Relaxed crystal structures

Mg3Ge2Te6 (P-31c), relaxed in HSE06:
{"group": "P-31c", "cell": {"a": 7.183, "c": 14.75}, "sites": [["Mg", "4f", "1/3", "2/3", -0.0021], ["Mg", "2c", "1/3", "2/3", 0.25], ["Ge", "4e", 0, 0, 0.0826], ["Te", "12i", 0.3458, -0.0048, 0.1248]]}

K10Mg4Ge4S17 (P-4b2), relaxed in HSE06:
{"group": "P-4b2", "cell": {"a": 14.143, "c": 9.858}, "sites": [["K", "2a", 0, 0, 0], ["K", "2d", 0, 0.5, 0.5], ["K", "4g", 0.2179, 0.7179, 0], ["K", "4h", 0.2509, 0.7509, 0.5], ["K", "8i", 0.0295, 0.3376, 0.162], ["Mg", "8i", 0.0091, 0.8659, 0.3619], ["Ge", "8i", 0.0092, 0.7741, 0.7239], ["S", "2b", 0, 0, 0.5], ["S", "8i", 0.009, 0.7266, 0.5069], ["S", "8i", 0.0223, 0.6469, 0.8487], ["S", "8i", 0.1259, 0.1521, 0.7763], ["S", "8i", 0.135, 0.8646, 0.7747]]}

Rb2MgGeO4 (Pca21), relaxed in HSE06:
{"group": "Pca2_1", "cell": {"a": 11.471, "b": 5.71, "c": 16.356}, "sites": [["Rb", "4a", 0.0108, 0.5028, 0.0645], ["Rb", "4a", 0.9903, -0.0027, 0.9393], ["Rb", "4a", 0.2602, 0.5487, 0.1871], ["Rb", "4a", 0.7384, 0.9476, 0.8157], ["Mg", "4a", 0.0074, 0.0048, 0.1901], ["Mg", "4a", 0.7403, 0.465, 0.9386], ["Ge", "4a", 0.9935, 0.4949, 0.8135], ["Ge", "4a", 0.2624, 0.0329, 0.0654], ["O", "4a", 0.2854, 0.312, 0.0232], ["O", "4a", 0.7133, 0.1596, 0.9889], ["O", "4a", 0.3961, 0.9264, 0.1031], ["O", "4a", 0.5913, 0.5701, 0.8931], ["O", "4a", 0.9864, 0.2125, 0.2835], ["O", "4a", 0.0203, 0.3139, 0.7286], ["O", "4a", 0.1638, 0.0519, 0.1471], ["O", "4a", 0.8505, 0.4472, 0.8483]]}

K2MgGeO4 (Pca21), relaxed in HSE06:
{"group": "Pca2_1", "cell": {"a": 11.213, "b": 5.593, "c": 15.886}, "sites": [["K", "4a", 0.0098, 0.5092, 0.0645], ["K", "4a", 0.9895, 0.9912, 0.9444], ["K", "4a", 0.264, 0.5381, 0.1871], ["K", "4a", 0.7331, 0.9564, 0.8193], ["Mg", "4a", 0.0109, 0.0157, 0.1936], ["Mg", "4a", 0.7371, 0.4739, 0.9397], ["Ge", "4a", 0.99, 0.4831, 0.8149], ["Ge", "4a", 0.265, 0.0215, 0.0694], ["O", "4a", 0.3005, 0.2887, 0.0172], ["O", "4a", 0.6966, 0.1813, 1.0002], ["O", "4a", 0.3997, 0.8938, 0.1043], ["O", "4a", 0.586, 0.6006, 0.8974], ["O", "4a", 0.9877, 0.2117, 0.2938], ["O", "4a", 0.0225, 0.3171, 0.7236], ["O", "4a", 0.1735, 0.0787, 0.1566], ["O", "4a", 0.8419, 0.4203, 0.8442]]}

Tl2Pb4Mg3Ge4S16 (I-42d), relaxed in HSE06:
{"group": "I-42d", "cell": {"a": 14.219, "c": 14.188}, "sites": [["Tl", "8d", 0.2881, 0.25, 0.125], ["Pb", "8d", 0.9935, 0.25, 0.125], ["Pb", "8c", 0, 0, 0.3499], ["Mg", "4a", 0, 0, 0], ["Mg", "8d", 0.6246, 0.25, 0.125], ["Ge", "16e", 0.2222, 0.9784, 0.1458], ["S", "16e", 0.118, 0.8945, 0.2235], ["S", "16e", 0.314, 0.8925, 0.0511], ["S", "16e", 0.147, 0.0783, 0.0517], ["S", "16e", 0.3234, 0.0505, 0.2393]]}

Tl2Sr2Pb2Mg3Ge4S16 (I-42d), relaxed in HSE06:
{"group": "I-42d", "cell": {"a": 14.179, "c": 14.306}, "sites": [["Tl", "8d", 0.3003, 0.25, 0.125], ["Sr", "8d", 1.0052, 0.25, 0.125], ["Pb", "8c", 0, 0, 0.3504], ["Mg", "4a", 0, 0, 0], ["Mg", "8d", 0.6296, 0.25, 0.125], ["Ge", "16e", 0.2192, 0.9824, 0.1485], ["S", "16e", 0.1149, 0.8973, 0.224], ["S", "16e", 0.3109, 0.8952, 0.0542], ["S", "16e", 0.1447, 0.0822, 0.0539], ["S", "16e", 0.3218, 0.053, 0.2409]]}

Tl2Sr2Pb2Mg3Ge4Se16 (I-42d), relaxed in HSE06:
{"group": "I-42d", "cell": {"a": 14.79, "c": 14.976}, "sites": [["Tl", "8d", 0.2956, 0.25, 0.125], ["Sr", "8d", 0.0019, 0.25, 0.125], ["Pb", "8c", 0, 0, 0.3478], ["Mg", "4a", 0, 0, 0], ["Mg", "8d", 0.6278, 0.25, 0.125], ["Ge", "16e", 0.2216, 0.9842, 0.1482], ["Se", "16e", 0.1177, 0.8957, 0.2266], ["Se", "16e", 0.314, 0.8961, 0.0504], ["Se", "16e", 0.1447, 0.086, 0.0523], ["Se", "16e", 0.3279, 0.0576, 0.2393]]}

Tl2Ba2Pb2Mg3Ge4S16 (I-42d), relaxed in HSE06:
{"group": "I-42d", "cell": {"a": 14.308, "c": 14.592}, "sites": [["Tl", "8d", 0.2937, 0.25, 0.125], ["Ba", "8d", 0.0022, 0.25, 0.125], ["Pb", "8c", 0, 0, 0.354], ["Mg", "4a", 0, 0, 0], ["Mg", "8d", 0.6283, 0.25, 0.125], ["Ge", "16e", 0.2205, 0.9829, 0.1534], ["S", "16e", 0.1202, 0.9001, 0.2332], ["S", "16e", 0.3105, 0.8958, 0.0609], ["S", "16e", 0.142, 0.0781, 0.0597], ["S", "16e", 0.3218, 0.0584, 0.24]]}

Tl2Ca2Pb2Mg3Ge4S16 (I-42d), relaxed in HSE06:
{"group": "I-42d", "cell": {"a": 14.097, "c": 14.007}, "sites": [["Tl", "8d", 0.301, 0.25, 0.125], ["Ca", "8d", 0.003, 0.25, 0.125], ["Pb", "8c", 0, 0, 0.3477], ["Mg", "4a", 0, 0, 0], ["Mg", "8d", 0.629, 0.25, 0.125], ["Ge", "16e", 0.2192, 0.9802, 0.1443], ["S", "16e", 0.1122, 0.8939, 0.218], ["S", "16e", 0.3117, 0.8939, 0.047], ["S", "16e", 0.1474, 0.0831, 0.0492], ["S", "16e", 0.3225, 0.0477, 0.2413]]}

Tl2Ca2Pb2Mg3Ge4Se16 (I-42d), relaxed in HSE06:
{"group": "I-42d", "cell": {"a": 14.732, "c": 14.648}, "sites": [["Tl", "8d", 0.2959, 0.25, 0.125], ["Ca", "8d", 0.999, 0.25, 0.125], ["Pb", "8c", 0, 0, 0.3455], ["Mg", "4a", 0, 0, 0], ["Mg", "8d", 0.6278, 0.25, 0.125], ["Ge", "16e", 0.2219, 0.9821, 0.1441], ["Se", "16e", 0.1156, 0.8926, 0.2213], ["Se", "16e", 0.315, 0.8951, 0.0433], ["Se", "16e", 0.1472, 0.0864, 0.0475], ["Se", "16e", 0.3287, 0.0533, 0.2393]]}

Tl2Ca2Pb2Mg3Ge4S16 (I-42d), relaxed in HSE06:
{"group": "I-42d", "cell": {"a": 13.828, "c": 14.677}, "sites": [["Ca", "8d", 0.2641, 0.25, 0.125], ["Tl", "8d", 0.965, 0.25, 0.125], ["Pb", "8c", 0, 0, 0.3557], ["Mg", "4a", 0, 0, 0], ["Mg", "8d", 0.6233, 0.25, 0.125], ["Ge", "16e", 0.2268, 0.9846, 0.1561], ["S", "16e", 0.1475, 0.8977, 0.2559], ["S", "16e", 0.3104, 0.8964, 0.0566], ["S", "16e", 0.1347, 0.085, 0.0761], ["S", "16e", 0.3291, 0.0817, 0.229]]}
